Relaxed surfaces of Mn5Si3B (P63/mcm)

Miller indices refer to the conventional cell with roughly a = 7.0 Å, c = 4.8 Å. A slab's termination, or an adsorbate's site, needn't be the most stable one. Unless it was free, the lattice is the bulk crystal's, which may come from another functional.

A (11-22) slab (10 B, 50 Mn and 30 Si atoms, net moment 108.7 μB), relaxed in RPBE with the first 24 atoms held:
90
Lattice="8.4974 0 0 0 12.0744 0 0 0 23.4738" pbc="T T F"
Mn 1.315 4.557 10.252
Mn 1.315 7.518 10.252
Si 5.416 6.037 10.355
Si 0.06 0 11.126
Mn 4.161 1.481 11.229
Mn 4.161 10.594 11.229
Si 7.958 3.603 11.544
Si 7.958 8.472 11.544
B 5.557 0 11.737
Mn 1.308 2.012 11.737
Mn 5.557 4.025 11.737
B 1.308 6.037 11.737
Mn 7.708 6.037 11.718
Mn 5.557 8.05 11.737
Mn 1.308 10.062 11.737
Mn 3.405 6.037 11.756
Si 3.155 3.603 11.93
Si 3.155 8.472 11.93
Mn 6.952 1.481 12.245
Mn 6.952 10.594 12.245
Si 2.556 0 12.348
Si 5.698 6.037 13.119
Mn 1.301 4.557 13.222
Mn 1.301 7.518 13.222
Si 5.406 0 7.364
Mn 1.64 1.399 7.453
Si 5.349 3.78 7.496
Si 5.349 8.295 7.496
Mn 1.64 10.675 7.453
Mn 2.811 4.062 7.567
B 7.027 6.037 7.595
Mn 2.811 8.013 7.567
Mn 6.884 1.913 7.679
Mn 6.884 10.161 7.679
B 3.273 0 7.788
Si 0.39 3.581 7.818
Si 0.39 8.494 7.818
Mn 0.54 6.037 7.973
Mn 5.111 6.037 8.006
Si 8.345 0 8.341
Mn 4.217 1.788 8.409
Mn 4.217 10.287 8.409
Si 2.882 6.037 9.015
Mn 7.082 4.567 9.244
Mn 7.082 7.508 9.244
B 4.203 0 9.507
Si 2.309 2.494 9.577
Si 2.309 9.58 9.577
Mn 8.392 2.026 9.703
Mn 4.148 4.067 9.73
Mn 4.148 8.008 9.73
Mn 8.392 10.049 9.703
Mn 2.148 0 9.774
Mn 6.29 0 9.793
B 8.42 6.037 9.85
Si 6.029 2.47 9.953
Si 6.029 9.604 9.953
Si 5.084 2.47 13.521
Si 5.084 9.604 13.521
B 2.693 6.037 13.624
Mn 0.468 0 13.7
Mn 4.824 0 13.681
Mn 6.965 4.067 13.743
Mn 6.965 8.008 13.743
Mn 2.721 2.026 13.771
Mn 2.721 10.049 13.771
Si 0.306 2.494 13.897
Si 0.306 9.58 13.897
B 6.911 0 13.967
Mn 4.031 4.567 14.23
Mn 4.031 7.508 14.23
Si 8.231 6.037 14.459
Si 2.768 0 15.133
Mn 6.896 1.788 15.065
Mn 6.896 10.287 15.065
Mn 2.076 6.037 15.5
Mn 6.002 6.037 15.468
B 7.84 0 15.686
Si 2.226 3.581 15.656
Si 2.226 8.494 15.656
Mn 4.23 1.913 15.795
Mn 4.23 10.161 15.795
Mn 8.302 4.062 15.907
B 4.087 6.037 15.879
Mn 8.302 8.013 15.907
Mn 0.976 1.399 16.021
Si 5.764 3.78 15.978
Si 5.764 8.295 15.978
Mn 0.976 10.675 16.021
Si 5.707 0 16.11

A (11-22) slab with C added as an adsorbate (10 B, 1 C, 50 Mn and 30 Si atoms, net moment 106.8 μB), relaxed in RPBE with the first 49 atoms held:
91
Lattice="8.4974 0 0 0 12.0744 0 0 0 23.4738" pbc="T T F"
Si 5.406 0 6.114
Mn 1.64 1.399 6.203
Si 5.349 3.78 6.246
Si 5.349 8.295 6.246
Mn 1.64 10.675 6.203
Mn 2.811 4.062 6.317
B 7.027 6.037 6.345
Mn 2.811 8.013 6.317
Mn 6.884 1.913 6.429
Mn 6.884 10.161 6.429
B 3.273 0 6.538
Si 0.39 3.581 6.568
Si 0.39 8.494 6.568
Mn 0.54 6.037 6.723
Mn 5.111 6.037 6.756
Si 8.345 0 7.091
Mn 4.217 1.788 7.159
Mn 4.217 10.287 7.159
Si 2.882 6.037 7.765
Mn 7.082 4.567 7.994
Mn 7.082 7.508 7.994
B 4.203 0 8.257
Si 2.309 2.494 8.327
Si 2.309 9.58 8.327
Mn 2.148 0 8.524
Mn 6.29 0 8.543
Mn 8.392 2.026 8.453
Mn 4.148 4.067 8.48
Mn 4.148 8.008 8.48
Mn 8.392 10.049 8.453
B 8.42 6.037 8.6
Si 6.029 2.47 8.703
Si 6.029 9.604 8.703
Mn 1.315 4.557 9.002
Mn 1.315 7.518 9.002
Si 5.416 6.037 9.105
Si 0.06 0 9.876
Mn 4.161 1.481 9.979
Mn 4.161 10.594 9.979
Si 7.958 3.603 10.294
Si 7.958 8.472 10.294
B 5.557 0 10.487
Mn 1.308 2.012 10.487
Mn 5.557 4.025 10.487
B 1.308 6.037 10.487
Mn 3.405 6.037 10.506
Mn 7.708 6.037 10.468
Mn 5.557 8.05 10.487
Mn 1.308 10.062 10.487
Si 3.156 3.601 10.674
Si 3.156 8.474 10.674
Mn 6.936 1.457 11.025
Mn 6.936 10.617 11.025
Si 2.554 0 11.144
Si 5.663 6.037 11.841
Mn 1.284 4.531 11.913
Mn 1.284 7.543 11.913
Si 5.059 2.477 12.274
Si 5.059 9.597 12.274
Mn 4.811 0 12.44
B 2.635 6.037 12.402
Mn 0.457 0 12.461
Mn 2.708 2.022 12.521
Mn 6.943 4.053 12.489
Mn 6.943 8.021 12.489
Mn 2.708 10.052 12.521
B 6.898 0 12.748
Si 0.291 2.495 12.656
Si 0.291 9.579 12.656
Mn 4.005 4.59 12.991
Si 8.175 6.037 12.952
Mn 4.005 7.485 12.991
Mn 6.878 1.78 13.818
Mn 6.878 10.294 13.818
Si 2.743 0 13.894
Mn 1.957 6.037 14.316
Mn 6.128 6.037 14.337
Si 2.17 3.571 14.357
Si 2.17 8.503 14.357
B 7.818 0 14.454
Mn 4.2 1.917 14.557
Mn 8.294 4.192 14.613
B 4.089 6.037 14.594
Mn 8.294 7.882 14.613
Mn 4.2 10.157 14.557
Si 5.77 3.749 14.697
Si 5.77 8.325 14.697
Mn 0.947 1.406 14.782
Mn 0.947 10.668 14.782
Si 5.684 0 14.873
C 8.384 6.037 14.966

A (11-22) slab with O added as an adsorbate (10 B, 50 Mn, 1 O and 30 Si atoms, net moment 107.4 μB), relaxed in RPBE with the first 49 atoms held:
91
Lattice="8.4974 0 0 0 12.0744 0 0 0 23.4738" pbc="T T F"
Si 5.406 0 6.114
Mn 1.64 1.399 6.203
Si 5.349 3.78 6.246
Si 5.349 8.295 6.246
Mn 1.64 10.675 6.203
Mn 2.811 4.062 6.317
B 7.027 6.037 6.345
Mn 2.811 8.013 6.317
Mn 6.884 1.913 6.429
Mn 6.884 10.161 6.429
B 3.273 0 6.538
Si 0.39 3.581 6.568
Si 0.39 8.494 6.568
Mn 0.54 6.037 6.723
Mn 5.111 6.037 6.756
Si 8.345 0 7.091
Mn 4.217 1.788 7.159
Mn 4.217 10.287 7.159
Si 2.882 6.037 7.765
Mn 7.082 4.567 7.994
Mn 7.082 7.508 7.994
B 4.203 0 8.257
Si 2.309 2.494 8.327
Si 2.309 9.58 8.327
Mn 2.148 0 8.524
Mn 6.29 0 8.543
Mn 8.392 2.026 8.453
Mn 4.148 4.067 8.48
Mn 4.148 8.008 8.48
Mn 8.392 10.049 8.453
B 8.42 6.037 8.6
Si 6.029 2.47 8.703
Si 6.029 9.604 8.703
Mn 1.315 4.557 9.002
Mn 1.315 7.518 9.002
Si 5.416 6.037 9.105
Si 0.06 0 9.876
Mn 4.161 1.481 9.979
Mn 4.161 10.594 9.979
Si 7.958 3.603 10.294
Si 7.958 8.472 10.294
B 5.557 0 10.487
Mn 1.308 2.012 10.487
Mn 5.557 4.025 10.487
B 1.308 6.037 10.487
Mn 3.405 6.037 10.506
Mn 7.708 6.037 10.468
Mn 5.557 8.05 10.487
Mn 1.308 10.062 10.487
Si 3.15 3.599 10.672
Si 3.15 8.476 10.671
Mn 6.946 1.45 11.037
Mn 6.946 10.624 11.037
Si 2.547 0 11.14
Si 5.648 6.037 11.795
Mn 1.285 4.549 11.93
Mn 1.284 7.526 11.929
Si 5.065 2.471 12.272
Si 5.065 9.604 12.273
Mn 4.806 0 12.427
B 2.651 6.037 12.422
Mn 0.454 0 12.478
Mn 2.711 2.019 12.52
Mn 6.945 4.024 12.485
Mn 6.945 8.05 12.486
Mn 2.71 10.056 12.52
Si 0.299 2.519 12.682
Si 0.3 9.555 12.684
B 6.898 -0.001 12.776
Si 8.105 6.037 12.878
Mn 4.009 4.57 12.982
Mn 4.007 7.505 12.975
Si 2.771 0.001 13.912
Mn 6.887 1.812 13.851
Mn 6.886 10.262 13.851
Mn 6.026 6.037 14.111
Si 2.165 3.554 14.32
Si 2.168 8.52 14.321
Mn 2.106 6.038 14.412
B 7.833 -0.001 14.457
Mn 4.217 1.948 14.564
B 4.145 6.041 14.616
Mn 4.217 10.129 14.564
Si 5.775 3.825 14.702
Si 5.77 8.248 14.703
Mn 0.974 1.402 14.782
Mn 8.291 4.508 14.779
Mn 8.29 7.568 14.777
Mn 0.975 10.673 14.782
Si 5.687 0 14.861
O 0.627 6.037 15.686

A (11-22) slab (10 B, 50 Mn and 30 Si atoms, net moment 108.3 μB), relaxed in RPBE with the first 49 atoms held:
90
Lattice="8.4974 0 0 0 12.0744 0 0 0 23.4738" pbc="T T F"
Si 5.406 0 6.114
Mn 1.64 1.399 6.203
Si 5.349 3.78 6.246
Si 5.349 8.295 6.246
Mn 1.64 10.675 6.203
Mn 2.811 4.062 6.317
B 7.027 6.037 6.345
Mn 2.811 8.013 6.317
Mn 6.884 1.913 6.429
Mn 6.884 10.161 6.429
B 3.273 0 6.538
Si 0.39 3.581 6.568
Si 0.39 8.494 6.568
Mn 0.54 6.037 6.723
Mn 5.111 6.037 6.756
Si 8.345 0 7.091
Mn 4.217 1.788 7.159
Mn 4.217 10.287 7.159
Si 2.882 6.037 7.765
Mn 7.082 4.567 7.994
Mn 7.082 7.508 7.994
B 4.203 0 8.257
Si 2.309 2.494 8.327
Si 2.309 9.58 8.327
Mn 2.148 0 8.524
Mn 6.29 0 8.543
Mn 8.392 2.026 8.453
Mn 4.148 4.067 8.48
Mn 4.148 8.008 8.48
Mn 8.392 10.049 8.453
B 8.42 6.037 8.6
Si 6.029 2.47 8.703
Si 6.029 9.604 8.703
Mn 1.315 4.557 9.002
Mn 1.315 7.518 9.002
Si 5.416 6.037 9.105
Si 0.06 0 9.876
Mn 4.161 1.481 9.979
Mn 4.161 10.594 9.979
Si 7.958 3.603 10.294
Si 7.958 8.472 10.294
B 5.557 0 10.487
Mn 1.308 2.012 10.487
Mn 5.557 4.025 10.487
B 1.308 6.037 10.487
Mn 3.405 6.037 10.506
Mn 7.708 6.037 10.468
Mn 5.557 8.05 10.487
Mn 1.308 10.062 10.487
Si 3.146 3.602 10.668
Si 3.146 8.472 10.668
Mn 6.937 1.46 11.028
Mn 6.937 10.614 11.028
Si 2.552 0 11.148
Si 5.645 6.037 11.793
Mn 1.244 4.531 11.914
Mn 1.244 7.543 11.914
Si 5.066 2.476 12.276
B 2.619 6.037 12.332
Si 5.066 9.598 12.275
Mn 4.811 0 12.436
Mn 0.45 0 12.461
Mn 2.706 2.034 12.526
Mn 6.942 4.075 12.489
Mn 6.942 8 12.489
Mn 2.706 10.04 12.526
Si 0.285 2.489 12.649
Si 0.285 9.585 12.649
B 6.895 0 12.751
Mn 3.99 4.577 12.944
Mn 3.99 7.497 12.946
Si 8.22 6.037 13.197
Mn 6.877 1.797 13.825
Mn 6.877 10.278 13.825
Si 2.749 0 13.887
Mn 2.054 6.037 14.216
Mn 5.973 6.037 14.164
B 7.823 0 14.442
Si 2.203 3.591 14.398
Si 2.203 8.483 14.399
Mn 4.209 1.914 14.553
B 4.062 6.037 14.596
Mn 4.209 10.161 14.553
Si 5.729 3.793 14.711
Mn 8.279 4.07 14.651
Mn 8.279 8.005 14.651
Si 5.729 8.281 14.712
Mn 0.96 1.406 14.776
Mn 0.96 10.668 14.776
Si 5.696 0 14.865
